Relaxed structures from a DFT study of the reaction Ga(CH3)3(g) + NH2* → NH(Ga(CH3)2)* + CH4(g) (exchange with a surface group; the two bonds swap partners) at a surface Ga atom on otherwise H-covered GaN(0001)

They can include metastable forms and reference structures, such as a clean host or a free molecule. Learned potentials proposed many of the starting structures, and made any amorphous part.

A slab (B3F9Ga48H19N49), relaxed in r2SCAN+rVV10 with the first 45 atoms held:
128
Lattice="11.0051 0 0 -5.5026 9.5307 0 0 0 27.5" pbc="T T F"
F 3.091 1.156 6
F 8.459 2.099 6
F -0.544 3.099 6
F -2.412 4.332 6
F 2.956 5.276 6
F 4.958 6.276 6
F 3.091 7.509 6
F -2.546 8.453 6
F -0.544 9.453 6
B 3.668 0 6.457
B -1.834 3.177 6.457
B 3.668 6.354 6.457
H 9.171 0 6.987
H 0.917 1.588 6.987
H 6.42 1.588 6.987
H 3.668 3.177 6.987
H 0.917 4.765 6.987
H 6.42 4.765 6.987
H -1.834 6.354 6.987
H -4.585 7.942 6.987
H 0.917 7.942 6.987
N 3.668 0 7.997
N 9.171 0 7.997
N 0.917 1.588 7.997
N 6.42 1.588 7.997
N -1.834 3.177 7.997
N 3.668 3.177 7.997
N 0.917 4.765 7.997
N 6.42 4.765 7.997
N -1.834 6.354 7.997
N 3.668 6.354 7.997
N -4.585 7.942 7.997
N 0.917 7.942 7.997
Ga 1.834 0 8.635
Ga 7.337 0 8.635
Ga -0.917 1.588 8.635
Ga 4.586 1.588 8.635
Ga 1.834 3.177 8.635
Ga 7.337 3.177 8.635
Ga -0.917 4.765 8.635
Ga 4.585 4.765 8.635
Ga -3.668 6.354 8.635
Ga 1.834 6.354 8.635
Ga -0.917 7.942 8.635
Ga 4.585 7.942 8.635
N 4.589 1.593 10.576
N 10.088 1.585 10.58
N 1.83 3.177 10.565
N 7.335 3.188 10.575
N -0.915 4.778 10.584
N 4.588 4.765 10.58
N -3.666 6.355 10.574
N 1.831 6.356 10.588
N -0.915 7.934 10.573
N 4.59 7.938 10.584
N -3.679 9.528 10.572
N 1.836 9.519 10.56
Ga 0.919 1.584 11.225
Ga 6.435 1.587 11.196
Ga -1.831 3.184 11.22
Ga 3.665 3.182 11.216
Ga 0.917 4.766 11.228
Ga 6.416 4.772 11.233
Ga -1.834 6.363 11.248
Ga 3.668 6.351 11.237
Ga -4.582 7.942 11.238
Ga 0.906 7.941 11.24
Ga -1.84 9.52 11.207
Ga 3.669 9.523 11.22
N 6.46 1.579 13.114
N -1.845 9.522 13.144
N 0.92 1.586 13.16
N -1.828 3.191 13.184
N 3.655 3.175 13.15
N 0.921 4.762 13.168
N 6.407 4.775 13.18
N 3.668 6.342 13.216
N -1.838 6.376 13.194
N -4.575 7.94 13.176
N 0.893 7.947 13.181
N 3.668 9.515 13.153
Ga 4.619 1.576 13.705
Ga 1.834 0.003 13.837
Ga 10.094 1.562 13.779
Ga 1.825 3.169 13.835
Ga 7.313 3.177 13.784
Ga 4.586 4.719 13.833
Ga -0.901 4.806 13.812
Ga 1.796 6.362 13.815
Ga 4.608 7.959 13.815
Ga 1.839 9.523 13.833
Ga -3.67 6.357 13.872
Ga -0.934 7.97 13.886
N 4.693 1.592 15.579
N 10.063 1.565 15.729
N 7.329 3.196 15.743
N 1.85 9.513 15.743
N 1.814 0.021 15.773
N 1.817 3.156 15.766
N -0.892 4.806 15.782
N 7.325 6.346 15.787
N 1.796 6.36 15.775
N 4.6 7.94 15.778
N 4.555 4.686 15.863
N -0.955 8.01 15.852
Ga -1.825 3.194 16.023
Ga 3.653 6.34 16.065
Ga 3.653 0.156 16.358
Ga 6.456 1.569 16.417
Ga 3.64 2.992 16.363
Ga 0.865 1.585 16.486
Ga 0.939 4.748 16.523
Ga 6.44 4.773 16.539
Ga -1.86 6.39 16.545
Ga -4.559 7.94 16.521
Ga 0.904 7.983 16.529
Ga 3.639 9.519 16.508
N 3.528 1.579 17.883
H 0.727 1.624 18.035
H 6.385 1.608 17.977
H 9.18 0.014 18.056
H 0.989 4.738 18.076
H 6.427 4.705 18.09
H -1.843 6.323 18.095
H -4.57 7.968 18.074
H 0.959 7.962 18.08
H 4.389 1.58 18.426
H 2.749 1.572 18.535

A slab (B3C3F9Ga49H28N49), relaxed in r2SCAN+rVV10 with the first 45 atoms held:
141
Lattice="11.0051 0 0 -5.5026 9.5307 0 0 0 27.5" pbc="T T F"
F 3.091 1.156 6
F 8.459 2.099 6
F -0.544 3.099 6
F -2.412 4.332 6
F 2.956 5.276 6
F 4.958 6.276 6
F 3.091 7.509 6
F -2.546 8.453 6
F -0.544 9.453 6
B 3.668 0 6.457
B -1.834 3.177 6.457
B 3.668 6.354 6.457
H 9.171 0 6.987
H 0.917 1.588 6.987
H 6.42 1.588 6.987
H 3.668 3.177 6.987
H 0.917 4.765 6.987
H 6.42 4.765 6.987
H -1.834 6.354 6.987
H -4.585 7.942 6.987
H 0.917 7.942 6.987
N 3.668 0 7.997
N 9.171 0 7.997
N 0.917 1.588 7.997
N 6.42 1.588 7.997
N -1.834 3.177 7.997
N 3.668 3.177 7.997
N 0.917 4.765 7.997
N 6.42 4.765 7.997
N -1.834 6.354 7.997
N 3.668 6.354 7.997
N -4.585 7.942 7.997
N 0.917 7.942 7.997
Ga 1.834 0 8.635
Ga 7.337 0 8.635
Ga -0.917 1.588 8.635
Ga 4.586 1.588 8.635
Ga 1.834 3.177 8.635
Ga 7.337 3.177 8.635
Ga -0.917 4.765 8.635
Ga 4.585 4.765 8.635
Ga -3.668 6.354 8.635
Ga 1.834 6.354 8.635
Ga -0.917 7.942 8.635
Ga 4.585 7.942 8.635
N 4.586 1.594 10.583
N 10.09 1.583 10.581
N 1.836 3.179 10.568
N 7.331 3.178 10.581
N -0.913 4.769 10.58
N 4.588 4.762 10.576
N 1.83 6.354 10.575
N 7.334 6.354 10.566
N -0.913 7.939 10.58
N 4.587 7.946 10.574
N -3.674 9.529 10.582
N 1.836 9.529 10.566
Ga 0.919 1.591 11.221
Ga 6.422 1.584 11.221
Ga -1.833 3.176 11.219
Ga 3.67 3.184 11.231
Ga 0.922 4.77 11.229
Ga 6.414 4.768 11.23
Ga -1.838 6.355 11.219
Ga 3.669 6.355 11.224
Ga 0.923 7.939 11.23
Ga 6.412 7.939 11.23
Ga -1.835 9.529 11.221
Ga 3.669 9.524 11.231
N 0.921 1.596 13.16
N 6.424 1.579 13.159
N -1.834 3.175 13.185
N 3.666 3.188 13.172
N 0.927 4.768 13.166
N 6.413 4.774 13.167
N -1.843 6.355 13.154
N 3.67 6.355 13.167
N 0.93 7.94 13.164
N 6.41 7.934 13.165
N -1.835 9.529 13.191
N 3.665 9.52 13.167
Ga 4.6 1.614 13.784
Ga 10.099 1.557 13.793
Ga 1.832 3.183 13.836
Ga 7.306 3.179 13.787
Ga -0.901 4.793 13.787
Ga 4.584 4.781 13.842
Ga 1.845 6.356 13.847
Ga 7.333 6.357 13.844
Ga -0.893 7.911 13.792
Ga -3.705 9.523 13.791
Ga 1.838 9.524 13.848
Ga 4.58 7.935 13.852
N 7.317 3.166 15.749
N -0.915 4.79 15.747
N 1.808 0.002 15.755
N -0.898 1.572 15.758
N 4.596 1.604 15.763
N 1.834 3.181 15.766
N 4.592 4.767 15.78
N -3.67 6.357 15.758
N 1.828 6.356 15.767
N -0.907 7.917 15.754
N 4.586 7.951 15.774
N 1.835 9.528 15.765
Ga -1.831 3.178 16.018
Ga -1.839 9.517 16.006
Ga 3.659 3.206 16.389
Ga 0.925 1.604 16.485
Ga 6.446 1.56 16.486
Ga 0.92 4.778 16.474
Ga 6.43 4.782 16.477
Ga -1.866 6.356 16.506
Ga 3.661 6.376 16.474
Ga 0.935 7.941 16.502
Ga 6.406 7.921 16.503
Ga 3.659 9.516 16.505
H 0.96 1.592 18.05
H 6.371 1.623 18.048
H 0.863 4.715 18.027
H 6.476 4.711 18.03
H 9.169 0.067 18.057
H -1.822 6.346 18.058
H -4.552 7.957 18.058
H 0.885 7.959 18.057
N 3.652 2.942 18.381
H 4.46 2.332 18.528
H 2.822 2.359 18.524
C 3.667 6.239 18.464
H 2.742 5.696 18.699
H 4.604 5.723 18.704
H 3.648 7.186 19.001
Ga 3.667 4.156 19.977
H 6.233 4.08 20.118
H 1.101 4.157 20.129
C 1.923 4.226 20.839
C 5.416 4.201 20.828
H 5.553 5.146 21.356
H 1.819 5.156 21.402
H 1.845 3.398 21.548
H 5.469 3.398 21.567

A slab (B3C2F9Ga49H24N49), relaxed in r2SCAN+rVV10 with the first 45 atoms held:
136
Lattice="11.0051 0 0 -5.5026 9.5307 0 0 0 27.5" pbc="T T F"
F 3.091 1.156 6
F 8.459 2.099 6
F -0.544 3.099 6
F -2.412 4.332 6
F 2.956 5.276 6
F 4.958 6.276 6
F 3.091 7.509 6
F -2.546 8.453 6
F -0.544 9.453 6
B 3.668 0 6.457
B -1.834 3.177 6.457
B 3.668 6.354 6.457
H 9.171 0 6.987
H 0.917 1.588 6.987
H 6.42 1.588 6.987
H 3.668 3.177 6.987
H 0.917 4.765 6.987
H 6.42 4.765 6.987
H -1.834 6.354 6.987
H -4.585 7.942 6.987
H 0.917 7.942 6.987
N 3.668 0 7.997
N 9.171 0 7.997
N 0.917 1.588 7.997
N 6.42 1.588 7.997
N -1.834 3.177 7.997
N 3.668 3.177 7.997
N 0.917 4.765 7.997
N 6.42 4.765 7.997
N -1.834 6.354 7.997
N 3.668 6.354 7.997
N -4.585 7.942 7.997
N 0.917 7.942 7.997
Ga 1.834 0 8.635
Ga 7.337 0 8.635
Ga -0.917 1.588 8.635
Ga 4.586 1.588 8.635
Ga 1.834 3.177 8.635
Ga 7.337 3.177 8.635
Ga -0.917 4.765 8.635
Ga 4.585 4.765 8.635
Ga -3.668 6.354 8.635
Ga 1.834 6.354 8.635
Ga -0.917 7.942 8.635
Ga 4.585 7.942 8.635
N 1.83 0.001 10.577
N 7.335 0.001 10.567
N -0.913 1.586 10.581
N 4.587 1.593 10.579
N 1.836 3.176 10.567
N 7.332 3.175 10.581
N -0.915 4.769 10.58
N 4.587 4.761 10.581
N -3.668 6.355 10.565
N 1.829 6.354 10.58
N -0.914 7.939 10.577
N 4.588 7.947 10.579
Ga 3.668 0 11.223
Ga 9.169 0.001 11.222
Ga 0.92 1.588 11.229
Ga 6.416 1.587 11.23
Ga -1.835 3.177 11.223
Ga 3.668 3.174 11.231
Ga 0.918 4.762 11.224
Ga 6.422 4.767 11.223
Ga -1.834 6.356 11.226
Ga 3.668 6.354 11.221
Ga -4.583 7.944 11.226
Ga 0.915 7.943 11.227
N 9.163 0.001 13.159
N 0.924 1.592 13.165
N 6.415 1.582 13.169
N 3.664 3.173 13.17
N 9.169 3.177 13.189
N 0.921 4.756 13.161
N 6.427 4.773 13.159
N -1.838 6.358 13.161
N 3.669 6.356 13.185
N -4.579 7.941 13.161
N 0.917 7.948 13.163
N -1.835 9.529 13.177
Ga 1.822 -0.001 13.819
Ga -0.901 1.564 13.798
Ga 4.585 1.594 13.826
Ga 7.306 3.177 13.799
Ga 4.603 4.744 13.796
Ga -0.904 4.792 13.8
Ga -3.665 6.358 13.848
Ga 1.805 6.352 13.796
Ga -0.911 7.931 13.818
Ga 4.603 7.969 13.797
Ga 1.834 9.529 13.845
Ga 1.835 3.176 13.859
N 7.337 -0.001 15.762
N 4.584 1.59 15.778
N 10.096 1.568 15.757
N 1.838 3.177 15.775
N 7.309 3.178 15.768
N -0.904 4.783 15.759
N 4.611 4.761 15.754
N 1.814 6.345 15.756
N -3.663 6.36 15.757
N -0.902 7.92 15.762
N 4.595 7.97 15.758
N -3.689 9.53 15.762
Ga -1.833 3.178 16.033
Ga 3.67 6.36 16.025
Ga -1.841 9.51 16.204
Ga 9.149 0.003 16.514
Ga 0.925 1.604 16.509
Ga 6.422 1.568 16.471
Ga 3.661 3.19 16.498
Ga 0.929 4.741 16.527
Ga 6.439 4.799 16.517
Ga -1.852 6.354 16.511
Ga -4.573 7.927 16.508
Ga 0.932 7.948 16.496
H 0.948 7.932 18.049
H 9.17 0.006 18.063
H 0.881 1.567 18.057
H 6.409 1.589 18.054
H 0.886 4.796 18.072
H 6.48 4.796 18.066
H -1.825 6.345 18.06
H 6.402 7.938 18.058
H 2.909 0.441 18.16
H -0.912 9.137 18.174
N 3.829 3.257 18.34
C 3.826 0.18 18.715
H 4.092 4.179 18.671
Ga 4.605 1.908 19.314
H -2.026 9.02 19.486
H 6.507 1.59 20.966
C 5.589 2.179 20.968
H 5.849 3.229 21.1
H 4.988 1.859 21.821
